Relaxed surfaces of CoRhIn2 (Fm-3m)

Miller indices refer to the conventional cell with roughly a = 6.3 Å. A slab's termination, or an adsorbate's site, needn't be the most stable one. Unless it was free, the lattice is the bulk crystal's, which may come from another functional.

A (110) slab (12 Co, 24 In and 12 Rh atoms), relaxed in r2SCAN:
48
Lattice="7.7361 0 0 2.4329 7.3436 0 0 0 25.6628" pbc="T T F"
In 5.13 0.913 6.991
In 7.69 2.759 6.991
In 2.479 4.585 6.991
In 5.039 6.43 6.991
Co 0 0 7.276
Rh 2.542 1.836 7.284
Co 5.085 3.672 7.276
Rh 7.627 5.508 7.284
Co 3.868 0 9.412
Rh 6.41 1.836 9.42
Co 1.216 3.672 9.412
Rh 3.759 5.508 9.42
In 1.279 0.923 9.451
In 3.806 2.749 9.451
In 6.363 4.595 9.451
In 8.89 6.42 9.451
Co 0 0 11.689
In 5.14 0.918 11.69
Rh 2.542 1.836 11.716
In 7.681 2.754 11.69
Co 5.085 3.672 11.689
In 2.488 4.589 11.69
Rh 7.627 5.508 11.716
In 5.029 6.426 11.69
Rh 6.41 1.836 13.947
Rh 3.759 5.508 13.947
Co 3.868 0 13.974
In 1.272 0.918 13.973
In 3.813 2.754 13.973
Co 1.216 3.672 13.974
In 6.356 4.589 13.973
In 8.897 6.426 13.973
In 5.147 0.923 16.212
Rh 2.542 1.836 16.243
In 7.674 2.749 16.212
In 2.495 4.595 16.212
Rh 7.627 5.508 16.243
In 5.022 6.42 16.212
Co 0 0 16.25
Co 5.085 3.672 16.25
Co 3.868 0 18.387
Rh 6.41 1.836 18.378
Co 1.216 3.672 18.387
Rh 3.759 5.508 18.378
In 1.262 0.913 18.672
In 3.822 2.759 18.672
In 6.347 4.585 18.672
In 8.907 6.43 18.672

A (111) slab (12 Co, 24 In and 12 Rh atoms), relaxed in r2SCAN:
48
Lattice="7.7361 0 0 0 9.0582 0 0 0 25.3554" pbc="T T F"
Co 5.064 0.014 7.592
Co 5.064 4.543 7.592
In 6.459 2.274 7.905
In 6.459 6.803 7.905
In 2.404 0.003 8.03
In 2.404 4.532 8.03
Rh 7.546 0.006 9.015
Rh 3.877 2.267 8.985
Rh 7.546 4.535 9.015
Rh 3.877 6.796 8.985
In 1.201 2.268 9.738
In 1.201 6.798 9.738
In 5.004 0 10.128
In 5.004 4.529 10.128
Co 6.361 2.262 10.85
Co 6.361 6.791 10.85
Co 2.388 0.001 10.861
Co 2.388 4.53 10.861
In 3.715 2.266 11.741
In 3.715 6.795 11.741
In 7.566 4.527 11.753
In 7.566 9.056 11.753
Rh 1.12 2.262 12.526
Rh 1.12 6.791 12.526
Rh 4.962 0.003 12.829
Rh 4.962 4.532 12.829
In 6.252 2.267 13.602
In 2.368 4.528 13.615
In 6.252 6.796 13.602
In 2.368 9.057 13.615
Co 7.458 0.003 14.506
Co 3.694 2.264 14.495
Co 7.458 4.532 14.506
Co 3.694 6.793 14.495
In 1.078 2.265 15.228
In 1.078 6.794 15.228
In 4.881 4.525 15.617
In 4.881 9.054 15.617
Rh 6.273 2.258 16.341
Rh 6.273 6.787 16.341
Rh 2.205 4.527 16.371
Rh 2.205 9.056 16.371
In 3.678 2.262 17.325
In 3.678 6.791 17.325
In 7.359 4.52 17.45
In 7.359 9.049 17.45
Co 1.019 2.25 17.763
Co 1.019 6.78 17.763

A (210) slab (8 Co, 16 In and 8 Rh atoms), relaxed in r2SCAN:
32
Lattice="6.4051 0 0 3.2026 7.0421 0 0 0 25.7489" pbc="T T F"
In 4.681 6.19 7.28
Rh 3.444 3.998 8.129
Co 6.204 4.14 8.132
In 4.84 1.783 8.363
In 1.615 2.042 8.436
Rh 6.357 6.96 9.338
Co 3.263 7.04 9.37
In 8.067 4.948 9.906
In 4.768 4.903 10.211
Co 3.188 2.766 10.717
Rh 6.436 2.817 10.681
In 1.598 0.684 11.445
In 4.823 0.693 11.382
Rh 3.145 5.624 12.232
Co 6.459 5.591 12.168
In 1.595 3.464 12.848
In 4.811 3.459 12.9
Rh 3.26 1.299 13.517
Co 6.352 1.333 13.58
In 4.807 6.24 14.305
In 7.988 6.231 14.366
Co 3.217 4.158 15.032
Rh 6.376 4.107 15.064
In 1.637 2.02 15.539
In 4.744 1.976 15.844
Co 6.345 6.926 16.38
Rh 3.251 7.005 16.412
In 4.791 4.879 17.313
In 7.969 5.137 17.383
Co 6.606 2.78 17.619
Rh 2.961 2.924 17.623
In 1.723 0.73 18.47

A (211) slab (16 Co, 32 In and 16 Rh atoms), relaxed in r2SCAN:
64
Lattice="9.0582 0 0 4.5291 11.0175 0 0 0 23.3637" pbc="T T F"
In 4.518 2.831 7.118
In 9.047 2.831 7.118
In 4.539 8.239 7.158
In 9.068 8.239 7.158
Rh 4.541 5.496 7.385
Rh 9.07 5.496 7.385
Co 4.516 10.891 7.451
Co 9.045 10.891 7.451
In 2.252 1.011 8.249
In 6.781 1.011 8.249
In 6.803 6.484 8.301
In 11.332 6.484 8.301
Rh 6.805 9.321 8.431
Rh 11.334 9.321 8.431
Co 2.248 3.757 8.452
Co 6.777 3.757 8.452
Rh 4.52 1.703 9.771
Rh 9.049 1.703 9.771
In 4.522 4.503 9.818
In 9.051 4.503 9.818
Co 4.535 7.246 9.776
Co 9.064 7.246 9.776
In 4.538 9.988 9.878
In 9.068 9.988 9.878
In 2.256 2.684 10.979
In 6.785 2.684 10.979
Rh 2.26 5.496 10.967
Rh 6.789 5.496 10.967
In 6.8 8.205 10.985
In 11.329 8.205 10.985
Co 6.805 11.001 11
Co 11.334 11.001 11
In 4.537 0.809 12.384
In 9.067 0.809 12.384
Co 4.518 3.509 12.364
Co 9.047 3.509 12.364
In 4.523 6.306 12.379
In 9.052 6.306 12.379
Rh 4.534 9.015 12.397
Rh 9.063 9.015 12.397
In 2.255 4.523 13.486
In 6.784 4.523 13.486
In 6.801 10.008 13.546
In 11.33 10.008 13.546
Rh 2.274 1.79 13.593
Rh 6.803 1.79 13.593
Co 6.788 7.265 13.588
Co 11.317 7.265 13.588
Rh 4.518 5.19 14.933
Rh 9.047 5.19 14.933
Co 4.546 10.754 14.912
Co 9.075 10.754 14.912
In 4.542 2.483 15.115
In 9.071 2.483 15.115
In 4.52 8.027 15.063
In 9.049 8.027 15.063
Co 2.278 3.62 15.913
Co 6.807 3.62 15.913
Rh 6.782 9.015 15.978
Rh 11.311 9.015 15.978
In 2.275 0.662 16.245
In 6.805 0.662 16.245
In 6.784 6.272 16.206
In 11.313 6.272 16.206
